Relaxed surfaces of TeO2 (Pbca)

Miller indices refer to the conventional cell with roughly a = 5.5 Å, b = 5.6 Å, c = 12.0 Å. A slab's termination, or an adsorbate's site, needn't be the most stable one. Unless it was free, the lattice is the bulk crystal's, which may come from another functional.

A (001) slab (16 O and 8 Te atoms), relaxed in r2SCAN+rVV10:
24
Lattice="5.3529 0 0 0 5.5746 0 0 0 24.3161" pbc="T T F"
O 3.743 2.382 7.125
O 4.287 5.17 7.125
Te 2.81 0.683 7.669
Te 5.219 3.47 7.669
O 0.728 1.821 8.748
O 1.948 4.608 8.748
O 3.382 0.969 9.459
O 4.647 3.756 9.459
Te 0.113 2.088 10.531
Te 2.563 4.875 10.531
O 1.124 0.419 11.13
O 1.553 3.207 11.13
O 3.8 0.419 13.186
O 4.229 3.207 13.186
Te 2.79 2.088 13.785
Te 5.24 4.875 13.785
O 0.706 0.969 14.857
O 1.971 3.756 14.857
O 3.405 1.821 15.568
O 4.625 4.608 15.568
Te 0.134 0.683 16.647
Te 2.543 3.47 16.647
O 1.066 2.382 17.191
O 1.61 5.17 17.191

A (106) slab (96 O and 48 Te atoms), relaxed in r2SCAN+rVV10:
144
Lattice="5.5746 0 0 0 34.3064 0 0 0 26.6193" pbc="T T F"
O 0.335 0.213 7.114
O 2.452 17.366 7.114
Te 2.042 1.294 7.248
Te 0.745 18.447 7.248
O 5.242 16.792 7.326
O 3.12 33.945 7.326
O 0.967 3.229 7.51
O 1.821 20.382 7.51
O 3.693 2.357 8.042
O 4.669 19.51 8.042
Te 3.555 16.158 8.077
Te 4.807 33.311 8.077
O 2.424 12.257 8.909
O 0.363 29.41 8.909
Te 0.77 4.335 8.965
Te 2.017 21.488 8.965
O 5.209 11.778 9.079
Te 0.736 13.346 9.116
O 3.152 28.931 9.079
Te 2.052 30.499 9.116
O 1.788 1.207 9.183
O 0.999 18.36 9.183
O 1.91 15.639 9.463
O 0.877 32.793 9.463
O 4.54 0.14 9.622
O 3.822 17.293 9.622
Te 3.453 2.182 9.89
Te 3.522 11.06 9.908
O 4.673 14.513 9.855
Te 4.909 19.335 9.89
Te 4.84 28.214 9.908
O 3.689 31.666 9.855
O 2.331 3.893 9.984
O 0.457 21.046 9.984
O 5.157 3.407 10.1
O 3.205 20.56 10.1
O 2.357 7.021 10.826
O 0.43 24.174 10.826
Te 2.12 16.797 10.934
Te 0.667 33.95 10.934
O 5.166 6.634 10.998
Te 0.708 8.191 10.994
O 1.022 13.374 10.997
O 3.196 23.788 10.998
Te 2.079 25.344 10.994
O 1.765 30.527 10.997
O 1.872 10.581 11.217
O 0.915 27.734 11.217
O 3.81 12.181 11.413
O 4.552 29.334 11.413
O 4.646 9.387 11.667
Te 4.922 14.494 11.739
O 3.716 26.54 11.667
Te 3.44 31.647 11.739
O 0.475 16.053 11.846
O 2.313 33.206 11.846
Te 3.483 5.935 11.93
Te 4.879 23.088 11.93
O 3.273 15.669 11.977
O 5.089 32.823 11.977
Te 2.121 11.762 12.687
Te 0.666 28.916 12.687
O 2.335 2.103 12.873
O 1.005 8.311 12.86
O 0.452 19.256 12.873
O 1.782 25.464 12.86
O 5.125 1.687 13.034
O 3.237 18.84 13.034
Te 0.672 3.248 13.063
Te 2.116 20.402 13.063
O 1.825 5.542 13.27
O 3.75 7.173 13.349
O 0.963 22.695 13.27
O 4.612 24.327 13.349
Te 4.903 9.467 13.556
O 0.449 11.028 13.586
Te 3.459 26.62 13.556
O 2.338 28.181 13.586
O 3.239 10.612 13.746
O 5.123 27.766 13.746
O 4.57 4.405 13.759
O 3.792 21.558 13.759
Te 3.453 0.953 13.932
Te 4.908 18.106 13.932
O 0.485 14.199 14.643
O 2.302 31.352 14.643
Te 2.092 6.78 14.69
Te 0.696 23.934 14.69
O 3.262 13.815 14.773
O 5.1 30.969 14.773
Te 2.135 15.374 14.881
Te 0.652 32.527 14.881
O 0.928 3.328 14.952
O 1.859 20.481 14.952
O 1.765 0.534 15.206
O 1.023 17.688 15.206
O 3.702 2.134 15.402
O 4.66 19.287 15.402
Te 4.867 4.525 15.625
O 0.409 6.081 15.621
O 3.809 16.495 15.622
Te 3.495 21.678 15.625
O 2.378 23.234 15.621
O 4.553 33.648 15.622
Te 4.908 13.072 15.685
Te 3.454 30.225 15.685
O 3.218 5.694 15.793
O 5.144 22.847 15.793
O 0.418 9.308 16.519
O 2.369 26.461 16.519
O 3.244 8.822 16.635
O 5.118 25.975 16.635
Te 2.052 1.655 16.711
Te 2.122 10.533 16.73
Te 0.735 18.808 16.711
Te 0.666 27.686 16.73
O 1.885 15.356 16.765
O 0.902 32.509 16.765
O 1.034 12.575 16.997
O 1.753 29.728 16.997
O 4.697 14.229 17.156
O 3.665 31.382 17.156
O 3.786 11.509 17.436
O 4.576 28.662 17.436
O 0.365 0.937 17.54
Te 3.523 16.523 17.503
O 2.422 18.09 17.54
Te 4.839 33.676 17.503
O 3.151 0.459 17.71
Te 4.804 8.381 17.654
O 5.211 17.612 17.71
Te 3.558 25.534 17.654
Te 0.767 13.711 18.542
Te 2.02 30.864 18.542
O 1.882 10.358 18.578
O 0.905 27.511 18.578
O 4.608 9.486 19.11
O 3.754 26.639 19.11
O 2.455 13.076 19.294
O 0.333 30.229 19.294
Te 3.533 11.421 19.371
Te 4.829 28.575 19.371
O 5.24 12.502 19.505
O 3.122 29.656 19.505

A (001) slab (32 O and 16 Te atoms), relaxed in r2SCAN+rVV10 with the first 24 atoms held:
48
Lattice="5.3529 0 0 0 5.5746 0 0 0 36.3744" pbc="T T F"
O 3.84 0.465 13.159
O 4.189 3.252 13.159
Te 2.791 2.105 13.753
Te 5.239 4.892 13.753
O 0.745 0.939 14.828
O 1.931 3.726 14.828
O 3.421 1.848 15.517
O 4.608 4.635 15.517
Te 0.114 0.683 16.593
Te 2.562 3.47 16.593
O 1.164 2.322 17.186
O 1.513 5.11 17.186
O 3.84 2.322 19.188
O 4.189 5.11 19.188
Te 2.791 0.683 19.782
Te 5.239 3.47 19.782
O 0.745 1.848 20.857
O 1.931 4.635 20.857
O 3.421 0.939 21.546
O 4.608 3.726 21.546
Te 0.114 2.105 22.622
Te 2.562 4.892 22.622
O 1.164 0.465 23.215
O 1.513 3.252 23.215
O 3.743 2.382 7.125
O 4.287 5.17 7.125
Te 2.81 0.683 7.669
Te 5.219 3.47 7.669
O 0.728 1.821 8.748
O 1.948 4.608 8.748
O 3.382 0.969 9.459
O 4.647 3.756 9.459
Te 0.113 2.088 10.531
Te 2.563 4.875 10.531
O 1.124 0.419 11.13
O 1.553 3.207 11.13
O 3.8 0.419 25.244
O 4.229 3.207 25.244
Te 2.79 2.088 25.843
Te 5.24 4.875 25.843
O 0.706 0.969 26.916
O 1.971 3.756 26.916
O 3.405 1.821 27.626
O 4.625 4.608 27.626
Te 0.134 0.683 28.706
Te 2.543 3.47 28.706
O 1.066 2.382 29.249
O 1.61 5.17 29.249
